Relaxed structures from a DFT study of Pt(cyclo[CH2CH2CHCHCH2CHCHCH])(CH3)2 adsorbed on Si-terminated PtSi(011) (axes b < a < c)

They can include metastable forms and reference structures, such as a clean host or a free molecule. Learned potentials proposed many of the starting structures, and made any amorphous part.

A slab (C10H17Pt49Si48), relaxed in rev-vdW-DF2 with the first 48 atoms held:
124
Lattice="13.2958 0 0 -5.9615 11.8844 0 0 0 27.5" pbc="T T F"
Si 6.135 1.099 6
Si 12.101 1.52 6
Si 1.321 4.07 6
Si 7.286 4.491 6
Si -3.494 7.041 6
Si 2.472 7.462 6
Si 4.988 10.012 6
Si -2.342 10.433 6
Pt 3.877 0.831 6.859
Pt 8.06 2.352 6.859
Pt -0.938 3.802 6.859
Pt 3.245 5.323 6.859
Pt 7.544 6.773 6.859
Pt -1.569 8.294 6.859
Pt 2.729 9.744 6.859
Pt 6.912 11.265 6.859
Pt 10.164 0.376 7.21
Pt 1.167 1.826 7.21
Pt 5.35 3.347 7.21
Pt 9.648 4.797 7.21
Pt 0.535 6.318 7.21
Pt 4.834 7.768 7.21
Pt -4.279 9.289 7.21
Pt 0.019 10.739 7.21
Si 7.906 0.108 8.069
Si 10.422 2.658 8.069
Si 3.091 3.079 8.069
Si 5.607 5.629 8.069
Si -1.723 6.051 8.069
Si 0.793 8.601 8.069
Si 6.758 9.022 8.069
Si -4.021 11.572 8.069
Si 4.608 0.151 9.099
Si 7.124 2.701 9.099
Si -0.206 3.122 9.099
Si 2.31 5.672 9.099
Si 8.275 6.093 9.099
Si -2.505 8.643 9.099
Si 3.461 9.065 9.099
Si 5.977 11.615 9.099
Pt 0.567 0.984 9.958
Pt 4.866 2.433 9.958
Pt 9.049 3.955 9.958
Pt 0.051 5.405 9.958
Pt 4.234 6.926 9.958
Pt 8.533 8.376 9.958
Pt -0.58 9.897 9.958
Pt 3.719 11.347 9.958
Pt 6.949 0.472 10.264
Pt 11.181 1.959 10.261
Pt 2.138 3.444 10.264
Pt 6.357 4.941 10.262
Pt -2.679 6.423 10.266
Pt 1.545 7.908 10.273
Pt 5.803 9.389 10.265
Pt -3.272 10.883 10.268
Si 2.84 1.301 11.119
Si 8.943 1.634 11.099
Si -1.948 4.272 11.072
Si 4.126 4.612 11.123
Si 6.504 7.246 11.126
Si -0.685 7.585 11.124
Si 1.7 10.215 11.116
Si 7.791 10.552 11.128
Si -0.45 1.219 12.285
Si 5.506 1.654 12.283
Si 8.022 4.204 12.288
Si 0.718 4.622 12.294
Si 3.22 7.169 12.298
Si 9.19 7.591 12.283
Si -1.602 10.137 12.281
Si 4.368 10.564 12.296
Pt 1.531 2.426 13.038
Pt 10.025 5.384 13.002
Pt 5.203 8.378 13.046
Pt 0.377 11.353 13.032
Pt 10.512 0.988 13.088
Pt 5.713 3.953 13.063
Pt 0.89 6.906 13.08
Pt -3.92 9.897 13.052
Pt 3.56 0.427 13.203
Pt 7.825 1.902 13.177
Pt -1.226 3.407 13.159
Pt 3.019 4.872 13.206
Pt 7.237 6.373 13.21
Pt -1.799 7.835 13.207
Pt 2.412 9.34 13.201
Pt 6.672 10.827 13.207
Si 9.789 3.157 14.077
Si 0.127 9.101 14.122
Si 1.282 0.175 14.183
Si 3.798 2.712 14.174
Si -1.056 5.666 14.208
Si 4.952 6.125 14.176
Si 7.473 8.669 14.171
Si 2.649 11.633 14.16
H 8.211 4.927 15.688
H 9.823 6.617 15.839
H 1.468 4.914 15.875
H 11.722 2.489 15.973
C 9.666 3.335 15.99
H 9.037 2.477 16.305
H 0.725 3.333 16.251
H 0.853 7.067 16.295
C 8.975 4.651 16.435
H -0.717 7.895 16.544
C 11.055 3.138 16.551
C 0.793 4.387 16.561
Pt -1.105 5.231 16.64
C 9.89 5.847 16.614
C -0.093 7.043 16.849
H 8.423 4.484 17.373
H 1.206 4.448 17.581
C 11.454 3.446 17.846
C -2.793 6.211 17.803
H 0.12 7.118 17.93
H -2.476 7.253 17.898
H -0.89 3.017 18.176
H 9.515 3.495 18.764
C 10.516 3.912 18.945
C 10.443 5.445 19.103
H 9.521 5.722 19.649
H -2.015 5.783 19.733
H 10.861 3.479 19.896

A slab (C10H17Pt49Si48), relaxed in rev-vdW-DF2 with the first 48 atoms held:
124
Lattice="13.2958 0 0 -5.9615 11.8844 0 0 0 27.5" pbc="T T F"
Si 6.135 1.099 6
Si 12.101 1.52 6
Si 1.321 4.07 6
Si 7.286 4.491 6
Si -3.494 7.041 6
Si 2.472 7.462 6
Si 4.988 10.012 6
Si -2.342 10.433 6
Pt 3.877 0.831 6.859
Pt 8.06 2.352 6.859
Pt -0.938 3.802 6.859
Pt 3.245 5.323 6.859
Pt 7.544 6.773 6.859
Pt -1.569 8.294 6.859
Pt 2.729 9.744 6.859
Pt 6.912 11.265 6.859
Pt 10.164 0.376 7.21
Pt 1.167 1.826 7.21
Pt 5.35 3.347 7.21
Pt 9.648 4.797 7.21
Pt 0.535 6.318 7.21
Pt 4.834 7.768 7.21
Pt -4.279 9.289 7.21
Pt 0.019 10.739 7.21
Si 7.906 0.108 8.069
Si 10.422 2.658 8.069
Si 3.091 3.079 8.069
Si 5.607 5.629 8.069
Si -1.723 6.051 8.069
Si 0.793 8.601 8.069
Si 6.758 9.022 8.069
Si -4.021 11.572 8.069
Si 4.608 0.151 9.099
Si 7.124 2.701 9.099
Si -0.206 3.122 9.099
Si 2.31 5.672 9.099
Si 8.275 6.093 9.099
Si -2.505 8.643 9.099
Si 3.461 9.065 9.099
Si 5.977 11.615 9.099
Pt 0.567 0.984 9.958
Pt 4.866 2.433 9.958
Pt 9.049 3.955 9.958
Pt 0.051 5.405 9.958
Pt 4.234 6.926 9.958
Pt 8.533 8.376 9.958
Pt -0.58 9.897 9.958
Pt 3.719 11.347 9.958
Pt 6.953 0.47 10.267
Pt 11.174 1.969 10.264
Pt 2.136 3.441 10.271
Pt 6.362 4.936 10.262
Pt -2.676 6.413 10.262
Pt 1.548 7.912 10.266
Pt 5.794 9.386 10.257
Pt -3.263 10.884 10.265
Si 2.848 1.302 11.121
Si 8.944 1.636 11.12
Si -1.972 4.272 11.12
Si 4.126 4.615 11.113
Si 6.511 7.239 11.096
Si -0.683 7.579 11.128
Si 1.698 10.211 11.128
Si 7.781 10.574 11.083
Si -0.431 1.233 12.293
Si 5.538 1.628 12.283
Si 8.063 4.182 12.284
Si 0.719 4.611 12.295
Si 3.241 7.156 12.293
Si 9.216 7.573 12.291
Si -1.573 10.134 12.283
Si 4.388 10.548 12.288
Pt 10.541 0.972 13.043
Pt 5.739 3.944 13.025
Pt 0.915 6.924 13.046
Pt -3.916 9.889 12.999
Pt 1.538 2.412 13.077
Pt 10.022 5.398 13.064
Pt 5.224 8.357 13.064
Pt 0.404 11.334 13.053
Pt 3.57 0.422 13.206
Pt 7.841 1.888 13.202
Pt -1.244 3.401 13.2
Pt 3.022 4.861 13.195
Pt 7.242 6.37 13.184
Pt -1.787 7.843 13.215
Pt 2.448 9.334 13.207
Pt 6.696 10.834 13.188
Si 3.837 2.715 14.122
Si 7.496 8.688 14.079
Si 1.295 0.121 14.194
Si 9.773 3.129 14.175
Si -0.991 5.69 14.176
Si 4.966 6.092 14.155
Si 0.161 9.084 14.17
Si 2.675 11.625 14.186
H 0.528 2.538 15.912
H 5.465 8.591 15.911
H -3.642 9.567 15.865
H 5.342 10.953 15.883
H 12.201 1.8 16.047
C 7.637 8.663 16.006
H 7.882 7.614 16.274
H 2.627 1.826 16.392
C -0.088 1.838 16.491
C -4.538 9.547 16.497
H 3.391 0.215 16.557
C 6.24 9.028 16.567
Pt -5.245 11.805 16.576
C 5.976 10.512 16.659
C 2.556 0.85 16.888
H -0.158 2.198 17.531
H 6.09 8.566 17.554
C -4.405 10.055 17.783
C 6.209 11.267 17.798
H 11.638 0.335 17.881
H 2.611 1 17.979
H -3.414 10.427 18.053
H 7.589 8.725 18.855
C 7.962 9.754 18.947
C 6.788 10.749 19.096
H 5.979 10.281 19.691
H 7.127 11.617 19.681
H -4.741 9.78 19.874

A slab (C10H17Pt49Si48), relaxed in rev-vdW-DF2 with the first 48 atoms held:
124
Lattice="13.2958 0 0 -5.9615 11.8844 0 0 0 27.5" pbc="T T F"
Si 6.135 1.099 6
Si 12.101 1.52 6
Si 1.321 4.07 6
Si 7.286 4.491 6
Si -3.494 7.041 6
Si 2.472 7.462 6
Si 4.988 10.012 6
Si -2.342 10.433 6
Pt 3.877 0.831 6.859
Pt 8.06 2.352 6.859
Pt -0.938 3.802 6.859
Pt 3.245 5.323 6.859
Pt 7.544 6.773 6.859
Pt -1.569 8.294 6.859
Pt 2.729 9.744 6.859
Pt 6.912 11.265 6.859
Pt 10.164 0.376 7.21
Pt 1.167 1.826 7.21
Pt 5.35 3.347 7.21
Pt 9.648 4.797 7.21
Pt 0.535 6.318 7.21
Pt 4.834 7.768 7.21
Pt -4.279 9.289 7.21
Pt 0.019 10.739 7.21
Si 7.906 0.108 8.069
Si 10.422 2.658 8.069
Si 3.091 3.079 8.069
Si 5.607 5.629 8.069
Si -1.723 6.051 8.069
Si 0.793 8.601 8.069
Si 6.758 9.022 8.069
Si -4.021 11.572 8.069
Si 4.608 0.151 9.099
Si 7.124 2.701 9.099
Si -0.206 3.122 9.099
Si 2.31 5.672 9.099
Si 8.275 6.093 9.099
Si -2.505 8.643 9.099
Si 3.461 9.065 9.099
Si 5.977 11.615 9.099
Pt 0.567 0.984 9.958
Pt 4.866 2.433 9.958
Pt 9.049 3.955 9.958
Pt 0.051 5.405 9.958
Pt 4.234 6.926 9.958
Pt 8.533 8.376 9.958
Pt -0.58 9.897 9.958
Pt 3.719 11.347 9.958
Pt 6.947 0.471 10.266
Pt 11.188 1.959 10.265
Pt 2.136 3.443 10.267
Pt 6.355 4.943 10.264
Pt -2.684 6.416 10.268
Pt 1.547 7.915 10.267
Pt 5.803 9.387 10.264
Pt -3.269 10.886 10.267
Si 2.837 1.302 11.127
Si 8.944 1.643 11.06
Si -1.961 4.276 11.098
Si 4.125 4.61 11.126
Si 6.507 7.244 11.129
Si -0.689 7.586 11.114
Si 1.699 10.215 11.119
Si 7.794 10.551 11.125
Si -0.446 1.225 12.287
Si 5.498 1.643 12.282
Si 8.021 4.202 12.284
Si 0.72 4.625 12.282
Si 3.236 7.173 12.293
Si 9.184 7.586 12.292
Si -1.596 10.142 12.289
Si 4.375 10.553 12.301
Pt 1.526 2.433 13.048
Pt 0.913 6.934 13.035
Pt -3.922 9.9 13.047
Pt 10.512 0.975 13.064
Pt 7.815 1.889 13.121
Pt 5.711 3.951 13.057
Pt 10.007 5.375 13.061
Pt 5.208 8.376 13.057
Pt 0.387 11.333 13.061
Pt 3.561 0.427 13.213
Pt -1.236 3.411 13.181
Pt 3.014 4.874 13.205
Pt 7.237 6.373 13.217
Pt -1.816 7.828 13.188
Pt 2.424 9.363 13.214
Pt 6.676 10.825 13.206
Si 9.761 3.114 14.079
Si 0.122 9.069 14.119
Si 1.283 0.178 14.185
Si 3.796 2.718 14.18
Si -0.997 5.694 14.154
Si 4.952 6.112 14.181
Si 7.481 8.672 14.177
Si 2.657 11.69 14.199
H 11.684 0.631 15.868
H 7.541 2.384 15.922
H -1.492 2.997 15.9
C 9.633 3.118 16.008
H 2.938 9.26 16.089
H 4.628 9.84 16.106
H 9.487 4.185 16.275
H 0.917 10.241 16.322
H 6.308 0.049 16.432
C 8.451 2.34 16.533
Pt 8.981 0.026 16.648
C 10.997 2.634 16.563
C 3.648 9.925 16.599
C 11.13 1.133 16.667
C 1.073 11.207 16.822
H 11.196 3.091 17.544
H 3.74 9.611 17.653
C 10.882 0.423 17.827
C 8.304 1.853 17.826
H 0.918 11.07 17.906
H 5.369 11.313 17.913
H 7.29 1.567 18.118
H 9.721 3.085 18.87
C 9.272 2.088 18.975
C 10.371 1.009 19.125
H 9.976 0.18 19.733
H 11.222 1.424 19.698
H 8.69 2.115 19.908
